Relaxed surfaces of Al2C3O9 (P63/m)

Miller indices refer to the conventional cell with roughly a = 7.5 Å, c = 6.9 Å. A slab's termination, or an adsorbate's site, needn't be the most stable one. Unless it was free, the lattice is the bulk crystal's, which may come from another functional.

A (10-11) slab (12 Al, 18 C and 54 O atoms), relaxed in r2SCAN+rVV10:
84
Lattice="7.6041 0 0 3.8021 9.4727 0 0 0 27.7968" pbc="T T F"
O 4.96 0.284 6.876
O 6.227 2.096 7.135
O 7.492 6.777 7.177
C 5.24 1.395 7.506
O 7.167 4.604 7.499
Al 7.758 8.484 7.646
O 0.914 1.34 7.806
O 6.169 9.175 7.827
C 7.213 5.785 7.977
Al 7.589 2.904 8.11
C 1.841 0.73 8.416
O 4.475 1.78 8.46
O 1.618 3.626 8.673
O 8.734 8.22 9.083
O 6.932 6.03 9.209
O 2.221 1.044 9.598
O 6.868 2.607 9.71
C 2.085 4.132 9.724
Al 3.815 1.742 10.148
O 3.124 3.559 10.274
O 9.263 5.194 10.268
C 8.519 8.546 10.294
O 4.744 0.257 10.703
C 6.343 3.221 10.683
Al 7.649 5.763 10.879
O 5.183 2.811 11.094
O 8.298 7.587 11.131
O 6.907 4.163 11.301
O 4.473 5.403 11.695
O 6.239 6.715 11.893
O 3.156 1.908 12.005
Al 3.8 3.754 12.108
C 5.049 6.352 12.294
O 6.68 9.272 12.604
O 2.209 4.289 12.801
O 8.309 5.9 12.76
C 2.995 1.013 12.94
Al 7.584 7.718 12.936
O 4.516 7.023 13.227
C 9.366 5.363 13.3
O 9.157 8.455 13.468
O 4.704 3.48 13.66
O 2.9 1.415 14.137
O 9.854 5.912 14.329
C 9.644 9.004 14.497
O 6.89 7.344 14.569
C 4.61 3.882 14.856
Al 3.823 6.65 14.861
O 5.396 0.605 14.995
O 10.701 8.468 15.037
O 4.727 5.095 15.193
C 6.357 8.015 15.503
Al 3.804 1.141 15.689
O 4.448 2.986 15.792
O 5.168 7.652 15.904
O 6.933 8.964 16.102
O 0.697 0.731 16.496
O 2.421 2.084 16.703
O 3.109 6.78 16.666
Al 3.757 8.604 16.918
C 1.261 1.674 17.113
O 2.861 4.638 17.094
O 4.48 1.336 17.523
C 2.887 5.821 17.503
O 9.747 9.173 17.529
Al 3.789 3.153 17.648
C 5.519 0.762 18.073
O 8.34 2.288 18.087
O 5.383 3.85 18.199
O 4.474 8.337 18.588
O 2.672 6.147 18.713
O 5.987 1.269 19.124
O 3.129 3.114 19.336
C 5.763 4.165 19.38
Al 7.619 1.991 19.687
C 4.193 8.582 19.82
O 6.69 3.555 19.991
O 5.237 5.192 19.969
Al 3.648 5.883 20.151
O 0.437 0.29 20.298
C 2.364 3.499 20.291
O 3.914 7.591 20.619
O 1.377 2.799 20.662
O 2.645 4.61 20.921

A (11-22) slab (20 Al, 30 C and 90 O atoms), relaxed in r2SCAN+rVV10:
140
Lattice="10.2072 0 0 0 13.1708 0 0 0 28.1541" pbc="T T F"
O 9.64 3.699 6.817
O 1.501 2.924 6.935
O 6.395 3.906 7.169
O 4.266 3.412 7.435
O 3.686 0.663 7.477
C 0.535 3.587 7.486
Al 2.966 2.26 7.708
Al 8.101 4.036 7.687
C 5.42 3.618 7.967
O 8.21 5.668 8.26
C 4.494 0.187 8.396
O 4.6 12.122 8.542
O 0.675 4.145 8.624
O 8.146 2.628 8.721
O 5.186 1.024 9.092
O 5.575 3.587 9.232
C 8.811 6.255 9.248
O 8.917 7.506 9.201
O 2.287 2.065 9.31
O 8.612 9.937 9.542
O 6.626 10.884 9.585
O 3.13 10.585 9.76
O 1.023 9.989 9.917
C 8.334 2.527 9.977
O 1.041 7.423 10.12
Al 9.909 8.772 10.108
Al 4.88 11.039 10.054
O 9.21 5.547 10.241
C 7.746 10.63 10.16
Al 5.408 2.172 10.462
C 2.596 2.462 10.479
O 9.44 2.77 10.514
Al 0.273 4.287 10.459
C 2.155 10.2 10.483
O 7.341 2.125 10.69
O 3.678 2.168 11.032
O 1.668 5.514 11.025
C 1.738 6.835 10.979
O 1.731 3.174 11.115
O 5.029 9.548 11.157
O 8.023 11.133 11.314
O 4.818 12.314 11.313
O 2.546 7.388 11.777
O 9.421 8.636 11.819
O 2.273 10.1 11.762
O 5.785 0.988 11.985
O 5.761 3.39 11.969
C 5.638 12.868 12.107
O 3.871 4.532 12.202
O 0.125 4.344 12.436
C 5.336 9.327 12.358
Al 7.172 2.191 12.641
Al 2.081 4.407 12.6
O 8.428 0.898 12.716
C 4.97 4.145 12.689
O 8.27 3.638 12.792
O 6.486 9.506 12.855
Al 2.476 8.781 12.971
C 9.837 9.018 12.956
Al 7.564 10.956 13.043
O 6.262 12.268 13.021
O 4.418 8.827 13.144
C 9.438 3.832 13.237
O 0.717 8.632 13.464
C 9.114 0.286 13.582
O 9.06 9.797 13.648
O 2.15 2.974 13.716
O 8.984 12.172 13.671
O 5.389 4.498 13.829
O 1.955 5.722 13.827
O 9.962 0.864 14.327
O 6.528 2.087 14.325
O 9.767 3.612 14.438
O 2.933 7.584 14.483
O 2.857 9.959 14.506
C 2.803 6.3 14.572
O 0.993 11.124 14.691
C 2.479 2.753 14.917
O 7.499 10.93 15.01
O 5.655 7.488 15.133
Al 4.353 8.8 15.111
C 2.08 10.738 15.198
Al 9.441 10.975 15.183
O 5.431 10.25 15.299
O 3.647 2.948 15.362
O 3.489 5.687 15.438
C 6.947 2.44 15.465
Al 4.745 4.394 15.513
Al 9.836 2.178 15.554
O 1.585 2.241 15.719
C 6.581 10.429 15.796
O 8.046 2.053 15.952
C 6.279 6.888 16.047
O 6.156 3.196 16.185
O 6.132 5.597 16.169
O 2.496 11.12 16.336
O 9.644 9.656 16.392
O 9.372 12.368 16.377
O 7.099 7.442 16.841
O 3.894 8.624 16.84
O 10.186 3.412 17.039
O 6.888 10.208 16.998
O 0.042 1.072 17.129
O 8.239 4.417 17.122
C 10.179 12.921 17.175
O 4.576 4.461 17.464
O 2.477 3.815 17.64
Al 1.437 2.298 17.696
C 9.321 4.124 17.675
Al 6.509 4.413 17.692
C 9.762 9.557 17.671
O 2.707 1.038 17.913
C 4.171 9.127 17.994
Al 2.008 10.984 18.046
O 0.669 12.333 18.034
Al 7.037 8.717 18.1
C 3.583 4.058 18.177
O 0.687 9.767 18.237
O 8.788 9.171 18.394
O 5.291 8.872 18.569
O 3.305 9.819 18.612
O 9.63 4.52 18.844
C 3.106 0.33 18.906
O 6.342 2.999 18.922
O 3.001 12.25 18.953
O 6.731 5.562 19.062
O 3.772 3.958 19.433
O 1.035 2.44 19.53
O 7.317 7.634 19.612
C 7.423 6.398 19.758
O 3.707 0.918 19.894
C 6.497 2.968 20.187
Al 8.952 4.326 20.446
Al 3.816 2.549 20.468
C 1.175 2.998 20.668
O 7.651 3.174 20.719
O 8.231 5.923 20.677
O 5.522 2.679 20.985
O 0.209 3.661 21.219
O 2.278 2.886 21.338

A (0001) slab (8 Al, 12 C and 36 O atoms), relaxed in r2SCAN+rVV10:
56
Lattice="7.6041 0 0 -3.8021 6.5854 0 0 0 28.1463" pbc="T T F"
O -1.296 3.277 7.776
O 1.612 3.825 7.776
O -0.317 6.069 7.776
Al 0 4.39 8.323
C -1.421 2.682 8.91
C 2.19 4.013 8.91
C -0.768 6.475 8.91
O 2.771 1.07 9.171
O 5.292 1.865 9.171
O 3.343 3.65 9.171
O -0.465 3.022 9.777
O 1.418 4.672 9.777
O -0.953 5.477 9.777
Al 3.802 2.195 10.238
Al 0 4.39 11.021
O 4.381 0.767 11.238
O 2.275 2.408 11.238
O 4.75 3.411 11.238
C 4.522 0.26 12.364
C 1.766 2.539 12.364
O 0.627 3.192 12.399
C 5.118 3.786 12.364
O -1.351 4.446 12.399
O 0.724 5.532 12.399
O 4.7 0.881 13.452
O 2.215 2.075 13.452
O 4.492 3.63 13.452
Al 0 4.39 13.816
Al 3.802 2.195 14.33
O -0.69 2.956 14.694
O 1.587 4.51 14.694
O -0.897 5.705 14.694
O 3.078 1.053 15.747
O 5.153 2.139 15.747
O 3.175 3.393 15.747
C -1.316 2.799 15.782
C 2.036 4.046 15.782
C -0.72 6.326 15.782
O -0.948 3.175 16.908
O 1.527 4.177 16.908
O -0.579 5.819 16.908
Al 3.802 2.195 17.126
Al 0 4.39 17.908
O 4.755 1.108 18.369
O 2.384 1.914 18.369
O 4.267 3.564 18.369
O 0.459 2.935 18.975
O -1.49 4.72 18.975
O 1.031 5.515 18.975
C 4.57 0.11 19.236
C 1.612 2.572 19.236
C 5.223 3.903 19.236
Al 3.802 2.195 19.823
O 4.119 0.516 20.37
O 2.19 2.76 20.37
O 5.098 3.309 20.37

A (10-11) slab (20 Al, 30 C and 90 O atoms), relaxed in r2SCAN+rVV10 with the first 56 atoms held:
140
Lattice="7.6041 0 0 3.8021 9.4727 0 0 0 37.2642" pbc="T T F"
O 2.89 1.402 14.135
O 9.826 5.901 14.381
C 9.636 8.999 14.47
O 6.936 7.368 14.552
C 4.605 3.888 14.857
Al 3.802 6.639 14.899
O 5.383 0.598 14.967
O 10.669 8.445 15.042
O 4.714 5.096 15.213
C 6.375 8.033 15.469
Al 3.802 1.14 15.688
O 4.431 2.989 15.786
O 5.169 7.688 15.826
O 6.936 8.972 16.103
O 0.668 0.817 16.427
O 2.435 2.101 16.705
O 3.173 6.8 16.744
Al 3.802 8.649 16.843
C 1.229 1.757 17.061
O 2.89 4.693 17.318
O 4.539 1.344 17.488
Al 3.802 3.15 17.632
O 9.826 9.191 17.563
C 2.999 5.901 17.673
O 8.272 2.421 17.979
C 5.572 0.79 18.061
O 5.383 3.888 18.149
O 4.714 8.387 18.395
O 2.89 6.297 18.869
O 6.024 1.323 19.115
C 5.834 4.421 19.203
O 3.134 2.79 19.285
Al 7.604 2.061 19.632
C 4.605 8.783 19.591
O 5.383 5.492 19.701
O 6.867 3.867 19.776
O 0.912 0.518 19.946
C 2.573 3.454 20.203
Al 3.802 6.034 20.421
O 4.431 7.884 20.52
O 1.367 3.109 20.56
O 3.134 4.394 20.837
O 8.272 5.712 21.161
O 10.04 6.996 21.438
O 6.975 2.222 21.478
Al 7.604 4.071 21.577
C 8.833 6.651 21.795
O 6.692 0.114 22.051
O 4.539 6.238 22.222
O 6.024 4.613 22.297
C 6.801 1.323 22.407
Al 3.802 8.044 22.365
O 8.272 7.316 22.712
C 5.572 5.684 22.794
O 5.383 8.783 22.883
O 8.517 3.809 23.129
O 4.953 0.287 6.87
O 6.229 2.092 7.133
O 7.489 6.774 7.175
C 5.239 1.396 7.503
O 7.169 4.601 7.493
Al 7.757 8.483 7.639
O 0.918 1.34 7.805
O 6.169 9.172 7.832
C 7.215 5.78 7.974
Al 7.591 2.902 8.108
C 1.842 0.729 8.418
O 4.475 1.783 8.457
O 1.618 3.627 8.674
O 8.742 8.219 9.071
O 6.937 6.022 9.207
O 2.222 1.045 9.599
O 6.87 2.607 9.708
C 2.087 4.13 9.726
Al 3.818 1.743 10.147
O 3.126 3.556 10.276
O 9.267 5.191 10.275
C 8.52 8.543 10.28
O 4.745 0.253 10.693
C 6.347 3.217 10.685
Al 7.651 5.757 10.88
O 5.187 2.808 11.095
O 8.29 7.584 11.115
O 6.914 4.156 11.306
O 4.48 5.396 11.68
O 6.239 6.709 11.903
O 3.161 1.912 12.007
Al 3.802 3.756 12.109
C 5.048 6.338 12.302
O 6.681 9.272 12.589
O 2.227 4.3 12.829
O 8.328 5.908 12.76
C 2.993 1.011 12.937
Al 7.594 7.722 12.911
O 4.508 6.985 13.245
C 9.368 5.368 13.326
O 9.18 8.461 13.424
O 4.716 3.495 13.661
O 6.69 1.716 23.603
O 6.029 6.223 23.841
C 5.84 9.316 23.938
O 3.097 7.699 24.02
C 8.413 4.2 24.328
O 1.575 0.911 24.436
Al 7.615 6.961 24.353
O 6.88 8.775 24.504
O 8.528 5.411 24.675
C 10.161 8.346 24.963
Al 7.604 1.455 25.155
O 8.245 3.299 25.257
O 8.97 7.975 25.362
O 10.728 9.288 25.584
O 4.492 1.055 25.958
O 6.918 7.1 26.15
O 6.219 2.403 26.169
Al 7.557 8.927 26.385
C 5.059 1.993 26.579
O 6.661 4.958 26.571
O 2.139 0.02 26.989
O 0.676 1.655 26.989
C 6.688 6.14 26.984
Al 7.588 3.468 27.117
C 1.715 1.081 27.538
O 4.537 2.603 27.556
O 9.184 4.166 27.665
O 8.271 8.662 28.058
O 6.467 6.465 28.193
O 2.184 1.584 28.59
O 6.931 3.428 28.807
C 1.96 4.482 28.846
Al 3.815 2.308 29.156
C 7.993 8.903 29.29
O 9.039 5.512 29.432
O 2.884 3.871 29.459
Al 7.451 6.201 29.626
O 4.238 0.61 29.771
C 6.167 3.815 29.761
O 5.177 3.119 30.131
O 7.719 7.91 30.089
O 6.453 4.924 30.394
